Relaxed surfaces of PdCs8I6 (Pm-3m)

Miller indices refer to the conventional cell with roughly a = 9.0 Å. A slab's termination, or an adsorbate's site, needn't be the most stable one. Unless it was free, the lattice is the bulk crystal's, which may come from another functional.

A (110) slab (16 Cs, 12 I and 2 Pd atoms), relaxed in r2SCAN+rVV10 with the first 15 atoms held:
30
Lattice="9.0191 0 0 0 12.7549 0 0 0 26.1934" pbc="T T F"
I 0 0 11.626
Cs 2.08 3.436 11.626
Cs 6.939 3.436 11.626
Pd 0 6.377 11.626
I 4.51 6.377 11.626
Cs 2.08 9.319 11.626
Cs 6.939 9.319 11.626
Cs 2.08 6.377 14.567
Cs 6.939 6.377 14.567
I 0 3.189 14.815
I 4.51 3.189 14.815
I 0 9.566 14.815
I 4.51 9.566 14.815
Cs 2.08 0 15.062
Cs 6.939 0 15.062
Cs 2.134 0 8.333
Cs 6.885 0 8.333
I 0 3.172 8.251
I 0 9.583 8.251
I 4.51 2.947 8.704
Cs 2.135 6.377 8.684
Cs 6.885 6.377 8.684
I 4.51 9.808 8.704
Pd 0 0 17.713
Cs 2.024 2.778 18.003
Cs 6.995 2.778 18.003
Cs 2.024 9.977 18.003
Cs 6.995 9.977 18.003
I 0 6.377 18.073
I 4.51 0 18.216

A (111) slab (32 Cs, 24 I and 4 Pd atoms), relaxed in r2SCAN+rVV10 with the first 22 atoms held:
60
Lattice="12.7549 0 0 0 22.0922 0 0 0 26.7943" pbc="T T F"
Cs 3.436 1.984 11.994
Cs 9.319 1.984 11.994
Cs 6.377 7.079 11.994
Cs 2.941 13.03 11.994
Cs 9.813 13.03 11.994
Cs 0 18.125 11.994
Cs 0 7.364 12.398
Cs 6.377 18.41 12.398
I 6.377 0 13.397
I 3.189 5.523 13.397
I 9.566 5.523 13.397
I 0 11.046 13.397
I 3.189 16.569 13.397
I 9.566 16.569 13.397
Cs 6.377 3.682 14.396
Cs 0 14.728 14.396
Cs 0 3.968 14.8
Cs 2.941 9.062 14.8
Cs 9.813 9.062 14.8
Cs 6.377 15.014 14.8
Cs 3.436 20.108 14.8
Cs 9.319 20.108 14.8
I 9.594 12.764 7.958
I 0.066 18.401 8.035
I 3.209 1.863 8.054
Cs 0.251 21.917 9.014
Cs 6.587 11.196 9.166
Cs 10.156 16.201 9.349
Cs 6.249 0.354 9.518
Cs 3.544 5.189 9.505
Cs 12.661 11.499 9.52
Cs 2.812 16.5 9.549
Cs 9.372 5.373 9.627
I 3.398 9.264 10.599
I 12.669 3.583 10.836
Pd 6.568 3.828 10.809
I 9.417 9.131 10.813
I 6.275 14.58 10.812
I 9.662 20.49 10.823
Pd 0.164 14.592 10.949
I 3.156 20.318 10.976
I 9.534 12.82 15.818
Pd 6.541 18.546 15.845
I 3.04 1.915 15.982
Pd 0.191 7.218 15.986
I 6.291 7.464 15.959
I 3.285 12.649 15.971
I 12.652 18.559 15.983
I 9.775 1.782 16.196
Cs 2.995 5.673 17.168
Cs 9.189 16.638 17.246
Cs 9.922 5.858 17.289
Cs 12.626 10.692 17.276
Cs 6.284 21.639 17.274
Cs 3.778 16.938 17.445
Cs 0.21 21.942 17.629
Cs 6.628 11.222 17.78
I 9.587 9.184 18.74
I 6.443 14.737 18.76
I 3.216 20.374 18.837

A (110) slab (16 Cs, 12 I and 2 Pd atoms), relaxed in r2SCAN+rVV10 with the first 8 atoms held:
30
Lattice="9.0191 0 0 0 12.7549 0 0 0 29.1349" pbc="T T F"
Cs 2.08 6.377 14.32
Cs 6.939 6.377 14.32
I 0 3.189 14.567
I 4.51 3.189 14.567
I 0 9.566 14.567
I 4.51 9.566 14.567
Cs 2.08 0 14.815
Cs 6.939 0 14.815
I 4.51 3.332 8.376
Cs 2.315 6.377 8.396
Cs 6.704 6.377 8.396
I 4.51 9.423 8.376
Pd 0 6.377 10.959
Cs 2.135 3.309 11.337
Cs 6.884 3.309 11.337
Cs 2.135 9.445 11.337
Cs 6.884 9.445 11.337
I 0 0 11.487
I 4.51 6.377 11.494
I 0 6.377 17.569
Pd 0 0 17.715
Cs 1.987 3.029 17.774
Cs 7.032 3.029 17.774
Cs 1.987 9.726 17.774
Cs 7.032 9.726 17.774
I 4.51 0 18.002
Cs 1.935 0 20.694
Cs 7.084 0 20.694
I 0 3.093 21.023
I 0 9.662 21.023

A (211) slab (24 Cs, 18 I and 3 Pd atoms), relaxed in r2SCAN+rVV10 with the first 15 atoms held:
45
Lattice="12.7549 0 0 0 15.6215 0 0 0 26.0133" pbc="T T F"
Cs 2.941 6.408 11.872
Cs 9.813 6.408 11.872
I 3.189 2.604 12.015
I 9.566 2.604 12.015
I 3.189 10.414 12.015
I 9.566 10.414 12.015
Cs 3.436 14.421 12.158
Cs 9.319 14.421 12.158
Cs 0 4.006 13.57
I 0 0 13.856
Pd 6.377 0 13.856
Cs 6.377 3.603 13.856
I 0 7.811 13.856
Cs 6.377 12.019 13.856
Cs 0 11.615 14.141
I 3.262 8.085 8.139
I 9.493 8.085 8.139
Cs 3.231 11.88 8.36
Cs 9.524 11.88 8.36
I 3.007 0.028 8.452
I 9.748 0.028 8.452
Cs 2.886 4.199 8.479
Cs 9.869 4.199 8.479
Cs 0 8.362 9.98
I 6.377 12.815 10.028
Cs 6.377 8.92 10.095
Cs 6.377 1.106 10.292
Cs 0 1.46 10.28
Pd 0 5.027 10.284
I 6.377 5.146 10.309
Cs 3.47 1.257 15.521
Cs 9.285 1.257 15.521
I 3.285 5.318 15.695
I 9.47 5.318 15.695
Cs 2.944 9.292 15.819
Cs 9.811 9.292 15.819
I 3.069 13.113 15.919
I 9.686 13.113 15.919
I 6.377 9.868 17.186
Pd 0 9.766 17.269
Cs 6.377 14.119 17.275
Cs 0 6.542 17.423
I 6.377 2.288 17.804
Cs 6.377 6.055 17.776
Cs 0 12.69 18.246

A (221) slab (32 Cs, 24 I and 4 Pd atoms), relaxed in r2SCAN+rVV10 with the first 25 atoms held:
60
Lattice="12.7549 0 0 6.3775 19.1324 0 0 0 29.559" pbc="T T F"
Cs 6.377 7.358 12.35
Cs 9.319 16.842 12.583
Cs 16.191 16.842 12.583
Cs 12.755 7.193 12.816
I 0 0 13.393
I 3.189 9.566 13.393
I 9.566 9.566 13.393
Cs 6.377 11.939 13.97
Cs 2.941 2.291 14.203
Cs 9.813 2.291 14.203
Cs 12.755 11.774 14.436
I 6.377 4.252 14.896
Pd 12.755 4.252 14.896
I 9.566 13.818 14.896
I 15.944 13.818 14.896
Cs 6.377 15.861 15.356
Cs 2.941 6.213 15.589
Cs 9.813 6.213 15.589
Cs 12.755 15.696 15.822
I 12.755 8.503 16.399
I 9.566 18.069 16.399
I 15.944 18.069 16.399
Cs 12.755 1.31 16.976
Cs 9.813 10.794 17.209
Cs 15.696 10.794 17.209
Cs 3.462 4.193 8.276
Cs 9.293 4.193 8.276
I 12.755 6.289 8.759
Pd 6.377 5.825 9.041
Cs 3.659 8.123 9.457
Cs 9.096 8.123 9.457
Cs 6.377 17.868 9.846
I 6.377 10.624 10.135
I 3.136 0.981 10.319
I 9.619 0.981 10.319
Cs 6.377 3.133 11.229
Cs 9.174 12.973 11.214
Cs 16.336 12.973 11.214
Cs 12.755 3.278 11.484
I 12.755 14.756 11.759
Pd 6.377 15.051 11.773
I 3.211 5.287 11.852
I 9.544 5.287 11.852
Cs 6.377 0.91 17.625
I 6.377 12.688 17.721
Pd 12.755 12.765 17.825
I 3.214 3.165 18.008
I 9.541 3.165 18.008
Cs 12.755 5.314 18.435
Cs 9.778 14.726 18.599
Cs 15.732 14.726 18.599
Cs 6.377 5.185 18.771
I 3.487 7.605 19.15
I 9.268 7.605 19.15
I 12.755 16.934 19.611
Cs 12.755 9.803 19.962
Cs 6.377 10.03 20.521
I 9.644 11.798 21.06
I 15.866 11.798 21.06
Cs 12.755 13.724 21.367

A (210) slab (24 Cs, 18 I and 3 Pd atoms), relaxed in r2SCAN+rVV10 with the first 17 atoms held:
45
Lattice="9.0191 0 0 0 20.1673 0 0 0 28.4804" pbc="T T F"
Cs 2.08 8.997 12.223
Cs 6.939 8.997 12.223
I 0 2.017 12.997
I 0 12.1 12.997
I 4.51 12.1 12.997
Cs 2.08 15.204 13.771
Cs 6.939 15.204 13.771
Cs 2.08 5.276 14.084
Cs 6.939 5.276 14.084
Pd 0 8.067 15.014
I 4.51 8.067 15.014
I 0 18.151 15.014
I 4.51 18.151 15.014
Cs 2.08 10.857 15.944
Cs 6.939 10.857 15.944
Cs 2.08 0.93 16.257
Cs 6.939 0.93 16.257
Cs 2.052 17.559 8.357
I 0.003 0.388 8.74
I 8.982 10.402 9.144
I 4.415 0.404 9.586
Cs 2.117 3.307 9.711
Cs 6.85 3.207 9.85
Cs 7.096 13.528 10.028
Cs 2.191 13.206 10.143
I 4.503 16.113 10.871
I 8.999 6.048 10.996
Pd 0.275 16.017 11.032
I 4.498 5.81 11.254
Cs 7.128 18.737 11.455
Cs 2.1 19.006 12.015
I 8.757 14.197 17.294
I 4.509 3.864 17.355
I 9.01 4.06 17.427
Cs 2.197 7.189 17.752
Cs 6.906 7.248 17.752
Cs 6.938 17.482 18.036
Cs 1.997 17.364 18.058
Pd 9.011 20.117 18.846
I 4.548 10.228 18.863
I 0.135 9.784 19.339
I 4.45 19.763 19.444
Cs 2.046 2.234 20.008
Cs 6.915 2.212 19.996
Cs 7.051 12.467 20.203
